Relaxed structures: Cs2MgCrH6

In Cs2MgCrH6, a fraction x of the Cs atoms was replaced by Rb. Every composition used one cell of 10 atoms with 2 of these sites, and the atoms and the lattice relaxed.

Cs2MgCrH6 (P-3m1), spin-polarized, relaxed in PBEsol (our DFT code):
{"group": "P-3m1", "cell": {"a": 6.238, "c": 5.018}, "sites": [["Cr", "1b", 0, 0, 0.5], ["Cs", "2d", "1/3", "2/3", 0.261], ["H", "6i", 0.13, 0.26, 0.7091], ["Mg", "1a", 0, 0, 0]]}

Cs2MgCrH6 (P-3m1), spin-polarized, relaxed in LAK (VASP):
{"group": "P-3m1", "cell": {"a": 6.391, "c": 5.03}, "sites": [["Cr", "1b", 0, 0, 0.5], ["Cs", "2d", "1/3", "2/3", 0.2505], ["H", "6i", 0.1291, 0.2582, 0.72], ["Mg", "1a", 0, 0, 0]]}

Cs2MgCrH6 (P-3m1), spin-polarized, relaxed in SCAN+rVV10 (VASP):
{"group": "P-3m1", "cell": {"a": 6.279, "c": 4.979}, "sites": [["Cr", "1b", 0, 0, 0.5], ["Cs", "2d", "1/3", "2/3", 0.2512], ["H", "6i", 0.1301, 0.2602, 0.7152], ["Mg", "1a", 0, 0, 0]]}

Cs2MgCrH6 (P-3m1), spin-polarized, relaxed in r2SCANh (VASP):
{"group": "P-3m1", "cell": {"a": 6.346, "c": 4.999}, "sites": [["Cr", "1b", 0, 0, 0.5], ["Cs", "2d", "1/3", "2/3", 0.2571], ["H", "6i", 0.1289, 0.2578, 0.7168], ["Mg", "1a", 0, 0, 0]]}

Cs2MgCrH6 (P-3m1), spin-polarized, relaxed in LDA (SIESTA):
{"group": "P-3m1", "cell": {"a": 6.094, "c": 4.972}, "sites": [["Cr", "1b", 0, 0, 0.5], ["Cs", "2d", "1/3", "2/3", 0.2524], ["H", "6i", 0.1329, 0.2658, 0.7073], ["Mg", "1a", 0, 0, 0]]}

CsRbMgCrH6 (P3m1), spin-polarized, relaxed in PBEsol (our DFT code):
{"group": "P3m1", "cell": {"a": 6.131, "c": 5.02}, "sites": [["Cr", "1a", 0, 0, 0.4942], ["Cs", "1c", "2/3", "1/3", 0.7501], ["H", "3d", 0.1321, 0.2642, 0.7026], ["H", "3d", 0.264, 0.132, 0.2842], ["Mg", "1a", 0, 0, 0.9948], ["Rb", "1b", "1/3", "2/3", 0.3003]]}

CsRbMgCrH6 (P3m1), spin-polarized, relaxed in r2SCAN (our DFT code):
{"group": "P3m1", "cell": {"a": 6.228, "c": 5.015}, "sites": [["Cr", "1a", 0, 0, 0.4945], ["Cs", "1c", "2/3", "1/3", 0.7524], ["H", "3d", 0.131, 0.262, 0.7083], ["H", "3d", 0.2616, 0.1308, 0.2795], ["Mg", "1a", 0, 0, 0.9951], ["Rb", "1b", "1/3", "2/3", 0.2949]]}

CsRbMgCrH6 (P3m1), spin-polarized, relaxed in LDA (GPAW):
{"group": "P3m1", "cell": {"a": 5.992, "c": 4.953}, "sites": [["Cr", "1a", 0, 0, 0.4938], ["Cs", "1c", "2/3", "1/3", 0.7591], ["H", "3d", 0.1342, 0.2684, 0.7025], ["H", "3d", 0.2686, 0.1343, 0.284], ["Mg", "1a", 0, 0, 0.9945], ["Rb", "1b", "1/3", "2/3", 0.2933]]}

CsRbMgCrH6 (P3m1), spin-polarized, relaxed in LAK (VASP):
{"group": "P3m1", "cell": {"a": 6.25, "c": 5.029}, "sites": [["Cr", "1a", 0, 0, 0.4933], ["Cs", "1c", "2/3", "1/3", 0.761], ["H", "3d", 0.1319, 0.2637, 0.7125], ["H", "3d", 0.2635, 0.1317, 0.2733], ["Mg", "1a", 0, 0, 0.994], ["Rb", "1b", "1/3", "2/3", 0.294]]}

CsRbMgCrH6 (P3m1), spin-polarized, relaxed in SCAN+rVV10 (VASP):
{"group": "P3m1", "cell": {"a": 6.151, "c": 4.977}, "sites": [["Cr", "1a", 0, 0, 0.494], ["Cs", "1c", "2/3", "1/3", 0.7593], ["H", "3d", 0.1327, 0.2654, 0.709], ["H", "3d", 0.2653, 0.1327, 0.2788], ["Mg", "1a", 0, 0, 0.9949], ["Rb", "1b", "1/3", "2/3", 0.2881]]}

CsRbMgCrH6 (P3m1), spin-polarized, relaxed in r2SCANh (VASP):
{"group": "P3m1", "cell": {"a": 6.214, "c": 4.997}, "sites": [["Cr", "1a", 0, 0, 0.4945], ["Cs", "1c", "2/3", "1/3", 0.7528], ["H", "3d", 0.1316, 0.2631, 0.7106], ["H", "3d", 0.2628, 0.1314, 0.2774], ["Mg", "1a", 0, 0, 0.995], ["Rb", "1b", "1/3", "2/3", 0.2936]]}

Rb2MgCrH6 (P-3m1), spin-polarized, relaxed in PBEsol (our DFT code):
{"group": "P-3m1", "cell": {"a": 6.0, "c": 5.012}, "sites": [["Cr", "1b", 0, 0, 0.5], ["H", "6i", 0.1349, 0.2697, 0.7096], ["Mg", "1a", 0, 0, 0], ["Rb", "2d", "1/3", "2/3", 0.285]]}

Rb2MgCrH6 (P-3m1), spin-polarized, relaxed in r2SCAN (our DFT code):
{"group": "P-3m1", "cell": {"a": 6.068, "c": 5.002}, "sites": [["Cr", "1b", 0, 0, 0.5], ["H", "6i", 0.1344, 0.2687, 0.7148], ["Mg", "1a", 0, 0, 0], ["Rb", "2d", "1/3", "2/3", 0.2791]]}

Rb2MgCrH6 (P-3m1), spin-polarized, relaxed in LDA (GPAW):
{"group": "P-3m1", "cell": {"a": 5.853, "c": 4.944}, "sites": [["Cr", "1b", 0, 0, 0.5], ["H", "6i", 0.1374, 0.2748, 0.7097], ["Mg", "1a", 0, 0, 0], ["Rb", "2d", "1/3", "2/3", 0.277]]}

Rb2MgCrH6 (P-3m1), spin-polarized, relaxed in LAK (VASP):
{"group": "P-3m1", "cell": {"a": 6.068, "c": 5.011}, "sites": [["Cr", "1b", 0, 0, 0.5], ["H", "6i", 0.1358, 0.2716, 0.72], ["Mg", "1a", 0, 0, 0], ["Rb", "2d", "1/3", "2/3", 0.2733]]}

Rb2MgCrH6 (P-3m1), spin-polarized, relaxed in r2SCANh (VASP):
{"group": "P-3m1", "cell": {"a": 6.05, "c": 4.983}, "sites": [["Cr", "1b", 0, 0, 0.5], ["H", "6i", 0.135, 0.2701, 0.717], ["Mg", "1a", 0, 0, 0], ["Rb", "2d", "1/3", "2/3", 0.2774]]}
